Relaxed surfaces of Ru7TaTi6 (R-3)

Miller indices refer to the conventional cell with roughly a = 11.5 Å, c = 5.3 Å. A slab's termination, or an adsorbate's site, needn't be the most stable one. Unless it was free, the lattice is the bulk crystal's, which may come from another functional.

A (11-20) slab (14 Ru, 2 Ta and 12 Ti atoms), relaxed in r2SCAN with the first 12 atoms held:
28
Lattice="5.3385 0 0 1.7795 6.6523 0 0 0 25.6016" pbc="T T F"
Ru 0.89 3.326 10.735
Ta 3.559 3.326 10.735
Ti 1.774 0.939 11.561
Ru 4.453 0.944 11.561
Ti 1.774 5.235 12.391
Ru 4.453 5.232 12.386
Ru 2.665 2.85 13.211
Ti 5.344 2.847 13.216
Ru 0.894 0.476 14.021
Ti 3.554 0.479 14.016
Ti 3.564 4.744 14.842
Ru 6.224 4.747 14.846
Ti 3.483 6.185 7.583
Ru 6.366 6.082 7.694
Ti 1.757 3.752 8.214
Ru 4.378 3.87 8.406
Ti 5.279 1.452 8.974
Ru 2.577 1.396 9.128
Ti 5.357 5.709 9.884
Ru 2.655 5.713 9.966
Ru 4.464 2.379 15.618
Ti 1.777 2.397 15.688
Ru 2.764 0.03 16.45
Ta 1.845 6.62 16.594
Ru 2.744 4.226 17.152
Ti 5.346 4.332 17.348
Ru 0.774 2.017 17.901
Ti 3.632 1.925 18.01

A (11-20) slab (14 Ru, 2 Ta and 12 Ti atoms), relaxed in r2SCAN:
28
Lattice="5.3385 0 0 1.7795 6.6523 0 0 0 25.6218" pbc="T T F"
Ti 1.715 3.808 7.571
Ru 4.624 3.705 7.67
Ti 5.329 1.367 8.216
Ru 2.588 1.477 8.427
Ti 5.294 5.738 8.993
Ru 2.587 5.679 9.137
Ta 3.572 3.323 9.917
Ru 6.223 3.331 9.977
Ti 1.771 0.943 10.716
Ru 4.47 0.944 10.759
Ti 1.772 5.239 11.566
Ru 4.463 5.239 11.581
Ru 2.668 2.848 12.405
Ti 5.351 2.845 12.427
Ru 0.891 0.479 13.217
Ti 3.546 0.481 13.195
Ru 6.214 4.74 14.041
Ti 3.566 4.739 14.056
Ti 1.788 2.383 14.906
Ru 4.428 2.382 14.863
Ru 4.454 6.648 15.645
Ta 5.325 0.003 15.705
Ru 2.751 4.3 16.485
Ti 5.383 4.24 16.629
Ru 0.971 1.849 17.195
Ti 3.569 1.959 17.405
Ru 6.053 6.273 17.952
Ti 3.624 6.17 18.05

A (3-2-12) slab (35 Ru, 5 Ta and 30 Ti atoms), relaxed in r2SCAN:
70
Lattice="7.5445 0 0 2.5184 12.4466 0 0 0 23.6325" pbc="T T F"
Ti 3.774 0.001 7.444
Ti 6.279 1.799 7.412
Ti 1.249 3.56 7.417
Ta 3.77 5.33 7.436
Ti 6.293 7.119 7.421
Ti 8.812 8.882 7.431
Ti 3.786 10.651 7.414
Ru 1.272 0.902 7.603
Ru 3.771 2.681 7.619
Ru 6.282 4.454 7.62
Ru 1.269 6.211 7.617
Ru 3.776 7.991 7.62
Ru 6.283 9.783 7.623
Ru 8.794 11.547 7.603
Ta 7.542 0 9.603
Ru 5.024 0.892 9.65
Ti 2.522 1.795 9.602
Ti 5.04 3.548 9.614
Ti 7.556 5.33 9.599
Ru 5.028 6.221 9.646
Ti 2.511 7.116 9.616
Ru 7.55 8 9.644
Ti 5.029 8.898 9.596
Ru 2.518 9.77 9.648
Ti 7.539 10.655 9.598
Ru 7.547 2.677 9.652
Ru 2.52 4.45 9.652
Ru 5.04 11.557 9.653
Ru 1.259 0.89 11.816
Ti 6.282 1.783 11.83
Ru 3.775 2.671 11.811
Ti 1.25 3.565 11.812
Ru 6.289 4.441 11.816
Ti 3.765 5.323 11.82
Ru 1.266 6.222 11.817
Ta 6.291 7.113 11.816
Ru 3.771 8.005 11.815
Ti 8.816 8.904 11.813
Ru 6.292 9.786 11.816
Ti 3.787 10.662 11.82
Ru 8.806 11.556 11.821
Ti 6.3 12.444 11.803
Ru 5.039 0.888 13.983
Ta 2.521 1.781 14.03
Ru 7.542 2.67 13.98
Ti 5.042 3.572 14.034
Ru 2.519 4.457 13.984
Ti 7.552 5.328 14.036
Ru 5.032 6.226 13.989
Ti 2.526 7.11 14.017
Ru 7.553 8.006 13.986
Ti 5.025 8.897 14.033
Ru 2.516 9.777 13.981
Ti 7.541 10.679 14.018
Ru 5.034 11.55 13.98
Ti 2.515 12.432 14.03
Ru 1.247 0.878 16.029
Ru 3.787 2.679 16.03
Ru 6.298 4.444 16.01
Ru 8.805 6.236 16.013
Ru 3.767 8.016 16.015
Ru 6.299 9.772 16.012
Ru 8.81 11.546 16.013
Ti 6.289 1.779 16.189
Ti 1.25 3.575 16.218
Ti 3.769 5.345 16.201
Ti 6.288 7.108 16.212
Ta 8.811 8.896 16.197
Ti 3.788 10.667 16.216
Ti 6.303 12.428 16.221

A (14-50) slab (35 Ru, 5 Ta and 30 Ti atoms), relaxed in r2SCAN:
70
Lattice="5.3385 0 0 1.7795 17.6004 0 0 0 23.6321" pbc="T T F"
Ti 5.332 0.005 7.44
Ti 1.783 2.522 7.446
Ti 3.56 5.028 7.41
Ta 5.34 7.542 7.446
Ti 1.786 10.054 7.418
Ti 3.564 12.558 7.412
Ti 5.33 15.096 7.411
Ru 2.677 0 7.622
Ru 4.451 2.525 7.624
Ru 0.883 5.044 7.622
Ru 2.671 7.54 7.619
Ru 4.449 10.042 7.621
Ru 6.209 12.556 7.605
Ru 2.682 15.097 7.604
Ru 0.887 1.258 9.646
Ti 3.566 1.26 9.592
Ru 2.671 3.778 9.649
Ti 5.325 3.782 9.597
Ti 1.791 6.272 9.619
Ti 3.547 8.801 9.622
Ti 5.333 11.295 9.601
Ta 1.779 13.828 9.608
Ru 4.448 13.827 9.65
Ru 6.227 16.35 9.65
Ti 3.571 16.361 9.598
Ru 4.449 6.289 9.653
Ru 0.89 8.795 9.652
Ru 2.672 11.305 9.652
Ta 1.78 2.514 11.816
Ru 4.449 2.514 11.816
Ru 0.885 5.034 11.819
Ti 3.565 5.042 11.826
Ru 2.665 7.541 11.815
Ti 5.348 7.539 11.808
Ti 1.771 10.068 11.811
Ru 4.453 10.059 11.813
Ti 3.567 12.561 11.821
Ru 6.224 12.57 11.819
Ru 2.673 15.088 11.817
Ti 5.33 15.09 11.825
Ru 4.454 17.595 11.813
Ti 7.112 17.587 11.806
Ti 3.573 1.246 14.035
Ru 0.888 1.25 13.983
Ru 2.672 3.77 13.986
Ti 5.332 3.769 14.04
Ti 1.768 6.268 14.034
Ru 4.45 6.279 13.982
Ru 0.891 8.802 13.982
Ta 3.559 8.801 14.024
Ru 2.667 11.324 13.98
Ti 5.344 11.334 14.031
Ti 1.791 13.828 14.01
Ru 4.449 13.834 13.98
Ru 6.228 16.34 13.979
Ti 3.548 16.357 14.013
Ru 4.446 2.504 16.008
Ru 0.882 5.028 16.01
Ru 2.656 7.532 16.028
Ru 4.468 10.073 16.027
Ru 6.228 12.587 16.011
Ru 2.668 15.089 16.013
Ru 4.455 17.585 16.01
Ti 5.337 0.001 16.222
Ti 1.776 2.506 16.186
Ti 3.565 5.023 16.192
Ti 5.347 7.533 16.221
Ti 1.775 10.071 16.22
Ti 3.552 12.576 16.214
Ta 5.337 15.087 16.186

A (10-10) slab (28 Ru, 4 Ta and 24 Ti atoms), relaxed in r2SCAN with the first 20 atoms held:
56
Lattice="5.3385 0 0 0 11.5222 0 0 0 27.7311" pbc="T T F"
Ru 0.89 5.761 11.72
Ta 3.559 5.761 11.72
Ti 0.005 8.241 12.199
Ru 2.665 8.237 12.197
Ti 1.785 10.697 12.659
Ru 4.445 10.697 12.664
Ru 0.894 1.65 13.141
Ti 3.554 1.655 13.138
Ti 0.005 4.106 13.629
Ru 2.665 4.111 13.626
Ti 1.774 6.586 14.108
Ru 4.453 6.586 14.102
Ru 0.894 9.047 14.57
Ti 3.554 9.042 14.567
Ta 0 0 15.046
Ru 2.669 0 15.046
Ti 1.785 2.48 15.525
Ru 4.445 2.476 15.523
Ru 0.886 4.936 15.99
Ti 3.564 4.936 15.985
Ti 3.613 6.621 7.587
Ru 0.737 6.735 7.678
Ti 0.007 9.105 7.872
Ru 2.7 9.055 8.094
Ta 1.809 0.021 8.378
Ru 4.474 0.007 8.548
Ti 3.583 2.507 8.792
Ru 0.946 2.435 9.007
Ti 0.057 4.892 9.223
Ru 2.743 4.955 9.359
Ti 1.75 7.428 9.791
Ru 4.45 7.424 9.865
Ru 0.9 9.891 10.315
Ti 3.58 9.877 10.269
Ti 5.33 0.841 10.74
Ru 2.678 0.823 10.786
Ti 1.775 3.274 11.195
Ru 4.436 3.286 11.245
Ru 2.685 7.405 16.463
Ti 5.333 7.422 16.503
Ru 4.436 9.869 16.929
Ti 1.786 9.852 16.993
Ru 0.884 0.813 17.401
Ti 3.541 0.809 17.462
Ru 2.669 3.274 17.843
Ti 0.012 3.266 17.914
Ru 4.368 5.737 18.341
Ta 1.728 5.809 18.474
Ru 0.84 8.256 18.701
Ti 3.547 8.212 18.91
Ru 2.644 10.687 19.157
Ti 5.304 10.676 19.338
Ru 4.418 1.655 19.619
Ti 1.781 1.585 19.81
Ru 1.04 3.956 20.054
Ti 3.521 4.058 20.139

A (10-11) slab (42 Ru, 6 Ta and 36 Ti atoms), relaxed in r2SCAN:
84
Lattice="6.8862 0 0 -1.3796 12.6237 0 0 0 29.0216" pbc="T T F"
Ru -0.736 11.372 7.677
Ti -0.003 9.114 7.926
Ti 4.127 2.646 7.975
Ru 4.769 0.168 8.351
Ru 0.616 6.37 8.352
Ti 4.079 10.207 8.427
Ti 1.259 3.907 8.48
Ru 2.108 1.491 8.897
Ru 4.845 7.774 8.94
Ti 1.386 11.484 9.035
Ti 5.501 5.197 9.101
Ru 6.155 2.654 9.494
Ru 2.02 8.948 9.514
Ta 2.768 6.342 9.648
Ta 0.009 0.052 9.737
Ru 3.434 3.795 10.118
Ru -0.694 10.093 10.19
Ti 4.106 1.184 10.499
Ti 0.001 7.508 10.455
Ru 0.689 4.954 10.837
Ru 3.451 11.267 10.845
Ti 1.385 2.426 11.137
Ti 4.138 8.722 11.121
Ru 4.817 6.152 11.495
Ru 0.685 12.467 11.512
Ti 5.507 3.624 11.794
Ti 1.376 9.934 11.787
Ru 2.074 7.346 12.147
Ru 6.199 1.058 12.168
Ti 2.756 4.827 12.481
Ti 5.502 11.131 12.5
Ru 3.431 2.269 12.841
Ru -0.699 8.571 12.835
Ti -0.01 6.003 13.162
Ti 2.738 12.315 13.17
Ru 0.688 3.467 13.505
Ru 3.445 9.775 13.502
Ti 1.388 0.91 13.839
Ti 4.14 7.212 13.834
Ru 4.813 4.67 14.18
Ru 0.68 10.98 14.178
Ta 5.505 2.109 14.517
Ta 1.375 8.417 14.504
Ru 2.067 5.856 14.842
Ru 4.821 12.17 14.844
Ti 2.741 3.313 15.187
Ti 5.492 9.616 15.182
Ru 3.436 0.751 15.519
Ru -0.694 7.059 15.517
Ti 0.004 4.522 15.86
Ti 2.763 10.835 15.851
Ru 0.693 1.954 16.187
Ru 3.45 8.256 16.18
Ti 4.125 5.699 16.541
Ti -0.002 12.018 16.522
Ru 4.806 3.18 16.874
Ru 0.681 9.468 16.854
Ti 5.504 0.592 17.235
Ti 1.373 6.901 17.227
Ru 2.063 4.373 17.526
Ru 4.816 10.682 17.509
Ti 2.743 1.804 17.9
Ti 5.496 8.099 17.885
Ru 6.192 5.572 18.184
Ru 2.05 11.882 18.177
Ti 2.774 9.342 18.523
Ti -0.007 3.017 18.566
Ru 0.688 0.433 18.831
Ru 3.447 6.731 18.903
Ta -0.015 10.473 19.284
Ta 4.113 4.183 19.374
Ru 4.86 1.577 19.507
Ru 0.726 7.872 19.528
Ti 1.38 5.329 19.921
Ti 4.115 11.665 19.987
Ru 2.035 2.752 20.082
Ru 4.772 9.034 20.124
Ti 5.622 6.619 20.542
Ti 2.802 0.318 20.594
Ru 6.264 4.156 20.67
Ru 2.112 10.357 20.67
Ti 2.753 7.88 21.047
Ti -0.002 1.412 21.095
Ru -0.65 11.777 21.345

A (02-21) slab (42 Ru, 6 Ta and 36 Ti atoms), relaxed in r2SCAN:
84
Lattice="7.5445 0 0 2.5078 14.8792 0 0 0 25.8355" pbc="T T F"
Ru 6.064 1.386 7.671
Ti 7.58 14.095 7.828
Ti 6.203 6.502 7.899
Ti 3.719 1.922 8.234
Ru 4.917 4.239 8.216
Ru 6.11 11.634 8.206
Ti 4.962 9.379 8.285
Ti 2.506 4.729 8.688
Ru 3.842 7.026 8.66
Ti 3.748 12.132 8.689
Ru 5.103 14.483 8.654
Ru 1.329 2.403 9.146
Ta 0.063 0.036 9.161
Ta 1.315 7.495 9.23
Ru 2.592 9.799 9.156
Ru 7.555 5.186 9.554
Ti 7.577 10.235 9.633
Ru 8.821 12.626 9.559
Ti 6.305 2.803 9.725
Ru 6.32 7.883 10.021
Ru 5.036 0.446 10.109
Ti 5.012 5.51 10.332
Ti 6.286 12.949 10.269
Ru 3.77 3.189 10.618
Ru 5.045 10.614 10.602
Ti 2.527 0.854 10.828
Ti 3.785 8.292 10.848
Ru 2.489 5.95 11.103
Ru 3.765 13.377 11.094
Ti 1.246 3.597 11.325
Ti 2.503 11.032 11.314
Ru 7.538 1.252 11.619
Ru 8.792 8.696 11.611
Ti 7.537 6.359 11.865
Ti 8.794 13.803 11.853
Ru 6.294 4.025 12.149
Ru 7.556 11.454 12.126
Ti 5.054 1.689 12.398
Ti 6.326 9.136 12.367
Ru 5.035 6.81 12.659
Ru 6.292 14.242 12.657
Ta 3.762 4.458 12.936
Ta 5.037 11.904 12.899
Ru 2.507 2.12 13.179
Ru 3.763 9.553 13.177
Ti 3.744 14.674 13.437
Ti 2.473 7.226 13.469
Ru 1.242 4.908 13.71
Ru 2.505 12.337 13.686
Ti 7.549 2.559 13.983
Ti 8.806 10.003 13.97
Ru 6.298 0.231 14.217
Ru 7.551 7.666 14.225
Ti 6.295 5.33 14.521
Ti 7.553 12.765 14.511
Ru 5.034 2.985 14.741
Ru 6.309 10.413 14.733
Ti 3.764 0.629 15.008
Ti 5.013 8.071 14.988
Ru 3.754 5.748 15.234
Ru 5.028 13.173 15.218
Ti 3.786 10.852 15.504
Ti 2.513 3.414 15.567
Ru 1.254 1.037 15.727
Ru 2.478 8.479 15.814
Ti 2.494 13.56 16.11
Ti 1.222 6.127 16.202
Ru 7.522 3.736 16.277
Ru 8.788 11.176 16.282
Ta 7.483 8.867 16.606
Ta 6.228 1.447 16.674
Ru 6.207 6.563 16.679
Ru 7.47 13.959 16.69
Ti 5.051 4.23 17.147
Ti 6.292 11.633 17.147
Ru 3.695 1.879 17.182
Ru 4.957 9.336 17.176
Ru 2.688 4.728 17.63
Ti 3.837 6.983 17.551
Ru 3.881 12.123 17.62
Ti 5.079 14.44 17.601
Ti 2.595 9.86 17.937
Ti 1.219 2.267 18.007
Ru 0.227 0.097 18.164

A (07-72) slab (63 Ru, 9 Ta and 54 Ti atoms), relaxed in r2SCAN:
126
Lattice="11.5222 0 0 0 14.1216 0 0 0 24.9784" pbc="T T F"
Ti 6.512 7.393 7.544
Ti 9.781 13.41 7.548
Ti 3.225 1.321 7.563
Ti 8.17 3.298 7.556
Ti 1.569 5.348 7.554
Ta 11.46 9.383 7.56
Ti 4.836 11.402 7.563
Ru 0.913 0.374 7.669
Ru 5.823 2.346 7.697
Ru 10.755 4.394 7.714
Ru 4.149 6.431 7.704
Ru 9.094 8.419 7.694
Ru 2.476 10.434 7.71
Ru 7.465 12.461 7.716
Ti 0.779 2.681 8.62
Ta 5.712 4.683 8.621
Ti 10.646 6.691 8.635
Ti 4.054 8.73 8.638
Ti 8.984 10.739 8.635
Ti 2.427 12.764 8.625
Ti 7.363 0.636 8.657
Ru 9.755 1.631 8.735
Ru 3.177 3.657 8.733
Ru 8.113 5.668 8.731
Ru 1.521 7.689 8.727
Ru 6.463 9.702 8.715
Ru 11.397 11.712 8.725
Ru 4.821 13.736 8.735
Ta 0.004 0.003 9.943
Ti 4.958 2.008 9.943
Ti 9.883 4.035 9.93
Ti 3.295 6.064 9.946
Ti 8.256 8.073 9.941
Ti 6.59 12.121 9.935
Ru 2.489 1.023 9.998
Ru 7.422 3.019 10.002
Ru 0.838 5.051 9.992
Ru 5.772 7.068 9.997
Ru 10.708 9.085 9.996
Ti 1.667 10.1 9.954
Ru 4.12 11.109 9.995
Ru 9.058 13.109 10.007
Ru 6.592 0.338 11.233
Ti 9.045 1.353 11.221
Ru 0.008 2.354 11.232
Ti 2.493 3.368 11.199
Ru 4.949 4.378 11.224
Ti 7.423 5.384 11.205
Ru 9.876 6.398 11.231
Ti 0.826 7.414 11.204
Ru 3.29 8.405 11.232
Ta 5.77 9.417 11.213
Ru 8.239 10.425 11.238
Ti 10.701 11.419 11.221
Ru 1.649 12.445 11.231
Ti 4.112 13.452 11.192
Ti 1.661 0.682 12.489
Ru 4.113 1.694 12.485
Ti 6.583 2.71 12.483
Ru 9.047 3.698 12.489
Ta 0 4.709 12.489
Ru 2.476 5.721 12.49
Ti 4.939 6.708 12.495
Ru 7.409 7.724 12.494
Ti 9.862 8.736 12.49
Ru 0.822 9.751 12.484
Ti 3.28 10.767 12.495
Ru 5.761 11.77 12.489
Ti 8.242 12.773 12.483
Ru 10.7 13.788 12.494
Ru 8.232 1.013 13.747
Ru 1.646 3.02 13.747
Ru 11.514 7.065 13.747
Ru 4.931 9.08 13.745
Ru 9.873 11.094 13.747
Ru 3.283 13.115 13.74
Ta 5.753 0.001 13.765
Ti 10.696 2.004 13.774
Ti 4.099 4.034 13.774
Ru 6.573 5.04 13.754
Ti 9.029 6.05 13.779
Ti 2.477 8.065 13.757
Ti 7.41 10.087 13.787
Ti 0.821 12.121 13.758
Ru 0.814 0.333 14.983
Ti 3.267 1.345 15.037
Ru 5.75 2.35 14.982
Ti 8.227 3.354 15.032
Ru 10.684 4.367 14.986
Ti 1.64 5.383 15.049
Ru 4.1 6.399 14.976
Ti 6.565 7.41 15.035
Ru 9.033 8.395 14.98
Ta 11.519 9.415 15.036
Ru 2.464 10.431 14.972
Ti 4.932 11.419 15.043
Ru 7.402 12.431 14.984
Ti 9.855 13.44 15.024
Ru 3.41 3.75 16.248
Ru 8.345 5.762 16.245
Ru 1.767 7.787 16.244
Ru 6.701 9.804 16.243
Ti 7.468 0.688 16.34
Ru 10.001 1.729 16.251
Ti 0.876 2.727 16.343
Ti 4.159 8.782 16.322
Ru 0.125 11.828 16.253
Ti 2.539 12.8 16.343
Ru 5.06 13.838 16.264
Ta 5.81 4.736 16.357
Ti 10.744 6.737 16.358
Ti 9.095 10.776 16.354
Ru 2.428 0.999 17.285
Ru 7.373 2.987 17.274
Ru 0.767 5.024 17.265
Ru 5.699 7.072 17.281
Ru 10.61 9.044 17.309
Ru 4.058 11.078 17.262
Ru 9.047 13.106 17.268
Ta 0.062 0.036 17.418
Ti 5.011 2.026 17.434
Ti 9.953 4.07 17.424
Ti 3.352 6.12 17.423
Ti 8.298 8.097 17.415
Ti 1.741 10.13 17.43
Ti 6.687 12.138 17.415

A (3-1-21) slab (56 Ru, 8 Ta and 48 Ti atoms), relaxed in r2SCAN:
112
Lattice="9.7427 0 0 1.942 13.6349 0 0 0 27.2214" pbc="T T F"
Ru 7.844 1.148 7.681
Ti 9.666 2.73 7.79
Ti 10.729 9.631 7.851
Ru 1.983 4.643 8.146
Ru 2.954 11.433 8.14
Ti 3.81 6.332 8.197
Ti 4.822 13.151 8.19
Ru 4.842 1.405 8.581
Ti 6.773 3.229 8.552
Ru 5.845 8.283 8.57
Ti 7.71 10.076 8.593
Ru 8.743 4.908 8.913
Ta 10.626 6.761 8.948
Ru 9.697 11.671 8.859
Ta 11.636 13.588 8.885
Ru 1.865 1.73 9.232
Ru 2.807 8.546 9.22
Ti 3.883 3.567 9.349
Ti 4.841 10.383 9.343
Ru 5.759 5.385 9.659
Ti 7.752 7.209 9.72
Ru 6.752 12.184 9.657
Ti 6.788 0.383 9.801
Ru 8.744 2.21 10.138
Ru 9.71 9.017 10.071
Ti 0.972 4.024 10.302
Ti 1.956 10.856 10.317
Ru 2.914 5.852 10.55
Ru 3.899 12.663 10.553
Ti 3.911 0.858 10.719
Ti 4.892 7.674 10.697
Ru 5.87 2.641 11.002
Ru 6.847 9.456 10.994
Ti 7.811 4.462 11.162
Ti 8.793 11.268 11.166
Ru 9.746 6.274 11.418
Ru 10.722 13.085 11.423
Ti 0.972 1.243 11.608
Ti 1.948 8.062 11.616
Ru 2.927 3.057 11.858
Ru 3.898 9.872 11.857
Ta 4.88 4.875 12.05
Ta 5.851 11.684 12.048
Ru 6.833 6.689 12.291
Ru 7.801 13.498 12.298
Ti 7.791 1.66 12.502
Ti 8.76 8.467 12.487
Ru 9.741 3.479 12.732
Ru 10.713 10.291 12.732
Ti 1.937 5.293 12.968
Ti 2.911 12.111 12.97
Ru 2.92 0.28 13.174
Ru 3.89 7.1 13.171
Ti 4.87 2.078 13.394
Ti 5.849 8.889 13.39
Ru 6.818 3.896 13.614
Ru 7.796 10.709 13.607
Ti 8.765 5.716 13.831
Ti 9.744 12.527 13.827
Ru 9.752 0.69 14.047
Ru 10.724 7.505 14.05
Ti 1.96 2.494 14.251
Ti 2.935 9.312 14.253
Ru 3.901 4.315 14.49
Ru 4.873 11.126 14.49
Ti 5.854 6.138 14.735
Ti 6.823 12.946 14.719
Ru 6.813 1.108 14.923
Ru 7.781 7.917 14.931
Ta 8.763 2.921 15.173
Ta 9.734 9.73 15.172
Ru 0.974 4.733 15.364
Ru 1.944 11.549 15.364
Ti 2.924 6.543 15.605
Ti 3.899 13.363 15.613
Ru 3.892 1.52 15.798
Ru 4.868 8.331 15.803
Ti 5.821 3.337 16.055
Ti 6.803 10.143 16.059
Ru 7.767 5.149 16.228
Ru 8.744 11.964 16.219
Ti 8.761 0.113 16.502
Ti 9.722 6.931 16.525
Ru 0.972 1.942 16.668
Ru 1.957 8.754 16.672
Ti 2.915 3.749 16.904
Ti 3.899 10.581 16.919
Ru 5.87 12.396 17.084
Ru 4.904 5.588 17.151
Ti 5.884 0.587 17.42
Ti 6.862 7.397 17.501
Ru 7.862 2.422 17.565
Ru 8.855 9.22 17.563
Ti 9.773 4.222 17.878
Ti 10.731 11.038 17.872
Ru 2.064 6.059 18.001
Ru 3.006 12.875 17.99
Ta 2.978 1.018 18.336
Ta 3.988 7.844 18.274
Ru 5.871 9.697 18.308
Ru 4.917 2.935 18.363
Ti 6.904 4.529 18.628
Ru 9.772 13.201 18.641
Ru 8.769 6.322 18.651
Ti 7.841 11.377 18.669
Ti 9.792 1.455 19.031
Ti 10.804 8.273 19.024
Ru 1.918 3.172 19.082
Ru 2.888 9.962 19.075
Ti 3.885 4.975 19.371
Ti 4.948 11.875 19.432
Ru 6.77 13.457 19.541

A (01-12) slab (28 Ru, 4 Ta and 24 Ti atoms), relaxed in r2SCAN:
56
Lattice="6.8862 0 0 0 11.5222 0 0 0 25.5935" pbc="T T F"
Ru 0.546 6.576 7.784
Ti 5.472 4.921 7.962
Ti 6.851 9.076 8.33
Ru 3.486 3.428 8.426
Ti 1.29 1.632 8.662
Ru 4.801 7.398 8.766
Ta 2.709 5.798 8.896
Ru 6.213 11.461 9.078
Ti 4.059 9.889 9.219
Ru 0.618 4.037 9.333
Ti 5.466 2.427 9.559
Ru 2.045 8.29 9.722
Ti 6.868 6.578 10.048
Ru 3.363 0.804 10.059
Ti 1.399 10.704 10.304
Ru 4.833 4.929 10.455
Ti 2.771 3.295 10.743
Ru 6.187 9.038 10.785
Ru 0.693 1.674 11.126
Ti 4.138 7.414 11.132
Ta 5.505 0.006 11.474
Ru 2.081 5.75 11.508
Ti 6.876 4.096 11.845
Ru 3.454 9.87 11.86
Ru 4.827 2.479 12.237
Ti 1.381 8.247 12.215
Ti 2.734 0.826 12.572
Ru 6.192 6.581 12.65
Ru 0.688 10.702 12.944
Ti 4.147 4.935 13.021
Ru 2.054 3.282 13.356
Ti 5.5 9.036 13.378
Ti 0.005 1.666 13.749
Ru 3.427 7.413 13.733
Ru 4.8 0.011 14.085
Ta 1.376 5.755 14.119
Ru 6.187 4.088 14.467
Ti 2.742 9.87 14.461
Ru 0.694 8.245 14.809
Ti 4.109 2.466 14.85
Ru 2.048 0.832 15.139
Ti 5.481 6.579 15.289
Ru 3.517 4.957 15.535
Ti 0.012 10.706 15.546
Ru 4.836 8.994 15.872
Ti 1.415 3.334 16.035
Ru 6.262 1.724 16.261
Ti 2.821 7.394 16.374
Ru 0.667 5.822 16.516
Ta 4.172 11.485 16.698
Ru 2.08 9.885 16.827
Ti 5.591 4.129 16.932
Ru 3.394 2.333 17.167
Ti 0.029 8.207 17.263
Ti 1.409 0.84 17.632
Ru 6.334 10.707 17.81

A (4-3-11) slab (35 Ru, 5 Ta and 30 Ti atoms), relaxed in r2SCAN with the first 26 atoms held:
70
Lattice="7.5445 0 0 -1.2644 11.0372 0 0 0 27.0192" pbc="T T F"
Ta 1.254 1.008 11.319
Ru 2.506 7.602 11.502
Ti 5.017 3.151 11.663
Ru 6.275 9.745 11.846
Ti 1.26 5.312 12.013
Ru 3.776 0.864 12.198
Ti 5.016 7.467 12.364
Ru -0.005 3.015 12.548
Ti 1.254 9.601 12.731
Ru 3.758 5.167 12.897
Ti 6.274 0.719 13.082
Ru -0.006 7.323 13.249
Ti 2.517 2.88 13.432
Ru 3.763 9.466 13.593
Ta 6.28 5.023 13.776
Ru 1.252 0.58 13.959
Ti 2.499 7.166 14.12
Ru 5.021 2.723 14.303
Ti 6.287 9.327 14.47
Ru 1.258 4.879 14.655
Ti 3.762 0.445 14.821
Ru 5.021 7.031 15.005
Ti 0 2.579 15.188
Ru 1.24 9.182 15.354
Ti 3.755 4.734 15.539
Ru 6.285 0.301 15.706
Ti 1.26 10.493 7.63
Ru 3.789 5.871 7.938
Ti 6.265 1.568 7.963
Ru 0.133 8.302 8.186
Ti 2.462 3.658 8.262
Ru 3.696 10.38 8.519
Ti 6.312 5.809 8.581
Ru 1.232 1.388 8.801
Ta 2.556 7.982 8.818
Ru 5.046 3.513 9.123
Ti 6.238 10.131 9.116
Ru 1.225 5.662 9.419
Ti 3.773 1.317 9.499
Ti -0.019 3.452 9.815
Ru 5.055 7.864 9.77
Ru 1.245 10.037 10.137
Ti 3.779 5.577 10.241
Ru 6.277 1.159 10.463
Ti 0.003 7.754 10.574
Ru 2.502 3.314 10.803
Ti 3.766 9.903 10.945
Ru 6.299 5.457 11.139
Ti -0.003 6.9 15.923
Ru 2.505 2.438 16.049
Ta 3.76 9.029 16.281
Ru 6.273 4.588 16.4
Ti 1.246 0.146 16.628
Ru 2.515 6.721 16.71
Ti 5.028 2.312 16.958
Ru 6.265 8.905 17.079
Ti 1.236 4.451 17.339
Ru 3.76 0.021 17.43
Ru 0.008 2.243 17.769
Ti 5.051 6.649 17.772
Ti 1.228 8.779 18.031
Ru 3.759 4.392 18.077
Ru 0.05 6.409 18.33
Ti 5.033 10.941 18.293
Ta 2.507 2.103 18.654
Ru 3.572 8.444 18.719
Ti 6.321 4.219 18.936
Ru -0.004 10.93 18.97
Ru 4.998 1.918 19.245
Ti 2.487 6.238 19.233

A (13-41) slab (35 Ru, 5 Ta and 30 Ti atoms), relaxed in r2SCAN with the first 26 atoms held:
70
Lattice="7.5445 0 0 1.2644 11.0372 0 0 0 27.0082" pbc="T T F"
Ti 5.026 1.153 11.296
Ru 1.26 4.592 11.49
Ta 5.037 8.03 11.659
Ru 7.549 0.431 11.827
Ti 3.783 3.87 12.021
Ru 7.559 7.313 12.187
Ti 3.774 10.764 12.364
Ru 6.292 3.164 12.533
Ti 2.512 6.592 12.719
Ru 6.296 10.038 12.887
Ti 1.271 2.446 13.056
Ru 5.035 5.874 13.242
Ti 1.274 9.311 13.41
Ru 3.769 1.725 13.587
Ti 7.545 5.168 13.753
Ru 3.778 8.608 13.947
Ta 6.291 1.008 14.116
Ru 2.523 4.446 14.284
Ti 6.301 7.885 14.478
Ru 1.268 0.291 14.644
Ti 5.027 3.742 14.821
Ru 1.266 7.179 14.99
Ti 5.03 10.607 15.176
Ru 7.55 3.015 15.344
Ti 3.789 6.461 15.513
Ru 7.554 9.889 15.699
Ti 6.272 2.742 7.645
Ru 2.59 6.22 7.864
Ti 6.35 9.608 7.965
Ru 1.265 2.012 8.212
Ti 5.016 5.582 8.177
Ti 3.68 1.295 8.556
Ru 1.191 8.917 8.557
Ru 7.352 4.685 8.734
Ti 3.681 8.201 8.843
Ru 6.165 0.625 9.028
Ta 2.477 4.035 9.087
Ru 6.183 7.499 9.37
Ti 2.472 10.895 9.447
Ru 4.978 3.305 9.715
Ti 1.204 6.737 9.833
Ru 5.029 10.193 10.061
Ti 7.566 2.574 10.246
Ru 3.768 6.024 10.458
Ti 7.588 9.475 10.595
Ru 2.526 1.859 10.809
Ti 6.299 5.293 10.925
Ru 2.531 8.741 11.161
Ti 2.526 2.291 15.894
Ru 6.273 5.74 16.018
Ti 2.508 9.191 16.245
Ru 5.031 1.59 16.378
Ta 1.247 5.012 16.574
Ru 5.05 8.46 16.72
Ti 7.579 0.871 17.026
Ru 3.82 4.292 17.123
Ti 7.616 7.748 17.334
Ru 2.612 0.121 17.446
Ti 6.312 3.567 17.768
Ru 2.66 6.986 17.802
Ti 6.375 10.462 18.05
Ru 1.429 2.913 18.101
Ti 5.13 6.313 18.339
Ru 1.403 9.683 18.331
Ti 3.779 2.053 18.639
Ru 7.574 5.6 18.657
Ru 6.228 1.435 18.96
Ta 3.844 9.028 18.96
Ti 2.5 4.876 19.22
Ru 6.204 8.311 19.308
